Relaxed structures from a DFT study of the etch step (*Si)2(*SiCl)SiCl + CF2(g) → (*Si)(*SiCl)SiCl-CF2-*Si (CF2 inserting into the Si-Si back bond) on Si(100)-(2×1), with one Cl on each dimer atom

They can include metastable forms, forms that only their symmetry keeps from distorting, and reference structures, such as a clean host or a free molecule. Many lattices were held, and may come from another functional. Learned potentials proposed many of the starting structures, and made any amorphous part.

A slab (1 C, 8 Cl, 2 F, 16 H and 56 Si atoms), relaxed in r2SCAN+rVV10 with the first 32 atoms held:
83
Lattice="10.8715 0 0 0 10.8715 0 0 0 27.5" pbc="T T F"
H 0.805 0.805 6.004
H 6.24 0.804 6
H 1.913 1.913 6.004
H 7.35 1.914 6
H 3.523 3.523 6.004
H 8.958 3.522 6
H 4.63 4.63 6.004
H 10.068 4.632 6
H 0.804 6.24 6
H 6.241 6.241 6.004
H 1.914 7.35 6
H 7.348 7.348 6.004
H 3.522 8.958 6
H 8.959 8.959 6.004
H 4.632 10.068 6
H 10.066 10.066 6.004
Si 0 0 6.927
Si 5.436 0 6.927
Si 2.718 2.718 6.927
Si 8.154 2.718 6.927
Si 0 5.436 6.927
Si 5.436 5.436 6.927
Si 2.718 8.154 6.927
Si 8.154 8.154 6.927
Si 4.077 1.359 8.286
Si 9.513 1.359 8.286
Si 1.359 4.077 8.286
Si 6.795 4.077 8.286
Si 4.077 6.795 8.286
Si 9.513 6.795 8.286
Si 1.359 9.513 8.286
Si 6.795 9.513 8.286
Si 10.859 2.731 9.624
Si 8.167 5.423 9.624
Si 2.703 5.456 9.634
Si 0.02 8.139 9.634
Si 8.137 0.007 9.65
Si 5.442 2.701 9.65
Si 5.427 8.167 9.653
Si 2.732 10.863 9.653
Si 1.363 1.396 10.949
Si 4.052 4.079 10.946
Si 6.832 6.799 10.949
Si 9.515 9.488 10.945
Si 9.508 4.073 11.013
Si 1.368 6.804 11.046
Si 6.792 1.357 11.064
Si 4.054 9.49 11.068
Si 0 0.009 12.232
Si 5.446 5.435 12.232
Si 2.653 2.799 12.324
Si 8.235 8.089 12.323
Si 8.17 2.734 12.428
Si 10.865 5.429 12.371
Si 5.418 10.853 12.425
Si 2.701 8.137 12.498
Si 9.579 1.327 13.686
Si 4 1.412 13.676
Si 6.763 4.144 13.688
Si 4.161 6.705 13.732
Si 6.848 9.436 13.676
Si 1.269 9.596 13.733
Si 1.313 4.176 13.942
Si 9.609 6.751 13.94
Si 2.222 0.516 14.925
Si 5.022 3.126 14.884
Si 5.952 7.659 14.924
Si 8.563 10.458 14.884
Si 0.486 2.205 14.964
Si 3.376 4.85 14.981
Si 7.641 5.923 14.965
Si 10.286 8.811 14.981
C 0.406 5.835 15.283
F 1.362 6.797 15.35
F 0.112 5.545 16.523
Cl 2.746 0.019 16.85
Cl 8.003 0.1 16.79
Cl 5.533 2.565 16.791
Cl 5.448 8.185 16.847
Cl 10.826 2.48 16.934
Cl 7.917 5.393 16.936
Cl 3.202 5.197 17.007
Cl 10.634 8.637 17.007

A slab (1 C, 8 Cl, 2 F, 16 H and 56 Si atoms), relaxed in r2SCAN+rVV10 with the first 32 atoms held:
83
Lattice="10.8715 0 0 0 10.8715 0 0 0 27.5" pbc="T T F"
H 0.805 0.805 6.004
H 6.24 0.804 6
H 1.913 1.913 6.004
H 7.35 1.914 6
H 3.523 3.523 6.004
H 8.958 3.522 6
H 4.63 4.63 6.004
H 10.068 4.632 6
H 0.804 6.24 6
H 6.241 6.241 6.004
H 1.914 7.35 6
H 7.348 7.348 6.004
H 3.522 8.958 6
H 8.959 8.959 6.004
H 4.632 10.068 6
H 10.066 10.066 6.004
Si 0 0 6.927
Si 5.436 0 6.927
Si 2.718 2.718 6.927
Si 8.154 2.718 6.927
Si 0 5.436 6.927
Si 5.436 5.436 6.927
Si 2.718 8.154 6.927
Si 8.154 8.154 6.927
Si 4.077 1.359 8.286
Si 9.513 1.359 8.286
Si 1.359 4.077 8.286
Si 6.795 4.077 8.286
Si 4.077 6.795 8.286
Si 9.513 6.795 8.286
Si 1.359 9.513 8.286
Si 6.795 9.513 8.286
Si 8.136 0.018 9.64
Si 5.453 2.7 9.64
Si 10.854 2.742 9.638
Si 8.179 5.418 9.637
Si 2.693 5.46 9.646
Si 0.024 8.13 9.646
Si 5.411 8.172 9.638
Si 2.736 10.847 9.638
Si 1.358 1.358 10.917
Si 4.072 4.078 10.925
Si 6.795 6.794 10.914
Si 9.514 9.509 10.925
Si 6.795 1.36 11.06
Si 9.541 4.105 11.065
Si 1.359 6.796 11.091
Si 4.049 9.486 11.066
Si 2.705 2.722 12.243
Si 5.432 5.445 12.239
Si 8.157 8.142 12.242
Si 0.009 10.867 12.243
Si 8.178 2.742 12.416
Si 5.413 10.849 12.416
Si 0.016 5.451 12.514
Si 2.702 8.139 12.514
Si 9.584 1.335 13.671
Si 4.002 1.38 13.669
Si 6.769 4.148 13.669
Si 6.817 9.439 13.669
Si 1.445 4.013 13.77
Si 4.141 6.707 13.764
Si 9.446 6.879 13.768
Si 1.269 9.574 13.768
Si 5.028 3.121 14.832
Si 8.557 10.464 14.833
Si 2.217 0.504 14.939
Si 0.5 2.208 14.941
Si 3.339 4.816 14.938
Si 7.642 5.934 14.939
Si 5.941 7.654 14.939
Si 10.249 8.77 14.941
Cl 7.991 0.156 16.726
Cl 5.589 2.558 16.727
Cl 2.733 0.014 16.869
Cl 10.861 2.69 16.874
Cl 8.122 5.418 16.871
C 1.37 6.807 16.932
Cl 5.453 8.171 16.868
Cl 3.26 4.917 17.006
Cl 10.329 8.682 17.008
F 0.629 6.065 17.726
F 2.099 7.546 17.738

A slab (1 C, 8 Cl, 2 F, 16 H and 56 Si atoms), relaxed in r2SCAN+rVV10 with the first 32 atoms held:
83
Lattice="10.8715 0 0 0 10.8715 0 0 0 27.5" pbc="T T F"
H 0.805 0.805 6.004
H 6.24 0.804 6
H 1.913 1.913 6.004
H 7.35 1.914 6
H 3.523 3.523 6.004
H 8.958 3.522 6
H 4.63 4.63 6.004
H 10.068 4.632 6
H 0.804 6.24 6
H 6.241 6.241 6.004
H 1.914 7.35 6
H 7.348 7.348 6.004
H 3.522 8.958 6
H 8.959 8.959 6.004
H 4.632 10.068 6
H 10.066 10.066 6.004
Si 0 0 6.927
Si 5.436 0 6.927
Si 2.718 2.718 6.927
Si 8.154 2.718 6.927
Si 0 5.436 6.927
Si 5.436 5.436 6.927
Si 2.718 8.154 6.927
Si 8.154 8.154 6.927
Si 4.077 1.359 8.286
Si 9.513 1.359 8.286
Si 1.359 4.077 8.286
Si 6.795 4.077 8.286
Si 4.077 6.795 8.286
Si 9.513 6.795 8.286
Si 1.359 9.513 8.286
Si 6.795 9.513 8.286
Si 8.131 0.022 9.641
Si 5.458 2.696 9.641
Si 10.85 2.74 9.64
Si 8.176 5.414 9.641
Si 2.696 5.457 9.641
Si 0.022 8.132 9.641
Si 5.414 8.176 9.64
Si 2.74 10.85 9.641
Si 1.359 1.359 10.917
Si 4.077 4.076 10.918
Si 6.795 6.795 10.917
Si 9.512 9.513 10.917
Si 6.794 1.358 11.074
Si 9.513 4.076 11.074
Si 1.359 6.794 11.074
Si 4.077 9.513 11.074
Si -0.001 0 12.237
Si 2.718 2.718 12.238
Si 5.436 5.436 12.236
Si 8.153 8.154 12.237
Si 5.435 0 12.472
Si 8.154 2.717 12.469
Si 0 5.435 12.47
Si 2.718 8.153 12.469
Si 9.578 1.292 13.717
Si 4.009 1.424 13.72
Si 1.424 4.009 13.718
Si 6.729 4.143 13.716
Si 4.143 6.728 13.716
Si 9.445 6.859 13.716
Si 6.86 9.446 13.72
Si 1.292 9.578 13.716
Si 2.21 0.502 14.93
Si 0.501 2.213 14.93
Si 4.933 3.222 14.928
Si 3.222 4.932 14.928
Si 7.651 5.938 14.93
Si 5.939 7.646 14.929
Si 10.369 8.655 14.927
Si 8.659 10.366 14.929
Cl 2.701 0.003 16.865
Cl 0.003 2.727 16.856
Cl 5.432 2.731 16.863
Cl 2.731 5.431 16.863
Cl 8.166 5.441 16.856
Cl 5.438 8.14 16.863
Cl 10.869 8.157 16.86
Cl 8.171 10.858 16.866
C 10.779 5.283 19.337
F 0.811 6.202 19.562
F 10.39 4.911 20.527

A slab (1 C, 8 Cl, 2 F, 16 H and 56 Si atoms), relaxed in r2SCAN+rVV10 with the first 32 atoms held:
83
Lattice="10.8715 0 0 0 10.8715 0 0 0 27.5" pbc="T T F"
H 0.805 0.805 6.004
H 6.24 0.804 6
H 1.913 1.913 6.004
H 7.35 1.914 6
H 3.523 3.523 6.004
H 8.958 3.522 6
H 4.63 4.63 6.004
H 10.068 4.632 6
H 0.804 6.24 6
H 6.241 6.241 6.004
H 1.914 7.35 6
H 7.348 7.348 6.004
H 3.522 8.958 6
H 8.959 8.959 6.004
H 4.632 10.068 6
H 10.066 10.066 6.004
Si 0 0 6.927
Si 5.436 0 6.927
Si 2.718 2.718 6.927
Si 8.154 2.718 6.927
Si 0 5.436 6.927
Si 5.436 5.436 6.927
Si 2.718 8.154 6.927
Si 8.154 8.154 6.927
Si 4.077 1.359 8.286
Si 9.513 1.359 8.286
Si 1.359 4.077 8.286
Si 6.795 4.077 8.286
Si 4.077 6.795 8.286
Si 9.513 6.795 8.286
Si 1.359 9.513 8.286
Si 6.795 9.513 8.286
Si 8.133 0.022 9.638
Si 5.443 2.706 9.649
Si 10.859 2.733 9.636
Si 8.166 5.417 9.617
Si 2.699 5.455 9.646
Si 0.041 8.114 9.639
Si 5.41 8.178 9.64
Si 2.735 10.861 9.66
Si 6.805 6.8 10.901
Si 9.537 9.511 10.889
Si 1.377 1.398 10.959
Si 4.077 4.097 10.951
Si 9.486 4.064 11.022
Si 6.781 1.361 11.064
Si 1.365 6.769 11.095
Si 4.062 9.493 11.086
Si 5.487 5.433 12.246
Si 8.168 8.168 12.201
Si 0.03 10.843 12.222
Si 2.706 2.794 12.328
Si 8.168 2.704 12.441
Si 10.794 5.416 12.426
Si 5.412 0.014 12.456
Si 2.745 8.102 12.511
Si 9.552 1.228 13.664
Si 3.996 1.435 13.738
Si 6.786 4.136 13.712
Si 9.435 6.873 13.691
Si 1.31 9.546 13.719
Si 6.889 9.482 13.652
Si 1.193 3.949 13.76
Si 4.275 6.743 13.754
Si 2.208 0.472 14.936
Si 7.674 5.957 14.939
F 1.511 6.415 14.888
Si 6.033 7.737 14.908
Si 10.364 8.651 14.919
Si 8.657 10.341 14.901
Si 0.41 2.076 14.952
Si 5.075 3.121 14.966
C 1.879 5.08 15.185
Si 3.772 5.085 15.372
F 1.23 4.818 16.359
Cl 5.753 2.408 16.769
Cl 5.536 8.471 16.764
Cl 8.188 10.781 16.848
Cl 2.7 0.003 16.875
Cl 10.689 2.355 16.897
Cl 8.199 5.446 16.859
Cl 10.785 8.223 16.883
Cl 4.146 5.532 17.332

A slab (1 C, 8 Cl, 2 F, 16 H and 56 Si atoms), relaxed in r2SCAN+rVV10 with the first 32 atoms held:
83
Lattice="10.8715 0 0 0 10.8715 0 0 0 27.5" pbc="T T F"
H 0.805 0.805 6.004
H 6.24 0.804 6
H 1.913 1.913 6.004
H 7.35 1.914 6
H 3.523 3.523 6.004
H 8.958 3.522 6
H 4.63 4.63 6.004
H 10.068 4.632 6
H 0.804 6.24 6
H 6.241 6.241 6.004
H 1.914 7.35 6
H 7.348 7.348 6.004
H 3.522 8.958 6
H 8.959 8.959 6.004
H 4.632 10.068 6
H 10.066 10.066 6.004
Si 0 0 6.927
Si 5.436 0 6.927
Si 2.718 2.718 6.927
Si 8.154 2.718 6.927
Si 0 5.436 6.927
Si 5.436 5.436 6.927
Si 2.718 8.154 6.927
Si 8.154 8.154 6.927
Si 4.077 1.359 8.286
Si 9.513 1.359 8.286
Si 1.359 4.077 8.286
Si 6.795 4.077 8.286
Si 4.077 6.795 8.286
Si 9.513 6.795 8.286
Si 1.359 9.513 8.286
Si 6.795 9.513 8.286
Si 8.125 0.027 9.641
Si 5.435 2.713 9.642
Si 10.864 2.733 9.637
Si 8.175 5.413 9.628
Si 0.037 8.114 9.629
Si 5.413 8.177 9.645
Si 2.698 5.458 9.651
Si 2.737 10.856 9.654
Si 1.375 1.383 10.949
Si 6.803 6.792 10.908
Si 9.532 9.5 10.876
Si 4.074 4.094 10.956
Si 9.518 4.073 11.041
Si 6.762 1.372 11.059
Si 1.359 6.784 11.092
Si 4.067 9.504 11.088
Si 8.179 8.156 12.201
Si 0.019 10.832 12.204
Si 2.71 2.762 12.315
Si 5.472 5.437 12.257
Si 8.159 2.716 12.416
Si 5.397 0.032 12.474
Si 10.837 5.431 12.466
Si 2.717 8.137 12.503
Si 9.492 1.189 13.608
Si 6.879 9.473 13.628
Si 1.22 3.903 13.748
Si 6.812 4.154 13.709
Si 4.223 6.762 13.735
Si 9.447 6.875 13.716
Si 1.305 9.584 13.737
Si 3.98 1.452 13.783
Si 0.277 2.097 14.9
Si 5.987 7.757 14.881
Si 10.374 8.66 14.922
Si 8.635 10.317 14.892
Si 2.136 0.539 14.984
Si 5.119 3.15 14.961
Si 7.655 5.992 14.955
C 2.012 4.633 15.372
Si 3.826 5.118 15.356
F 1.179 5.626 15.845
F 1.999 3.621 16.352
Cl 10.265 2.597 16.691
Cl 5.449 8.586 16.687
Cl 5.782 2.43 16.767
Cl 8.189 10.737 16.847
Cl 2.582 0.105 16.94
Cl 8.123 5.557 16.905
Cl 10.828 8.253 16.882
Cl 4.241 5.619 17.297
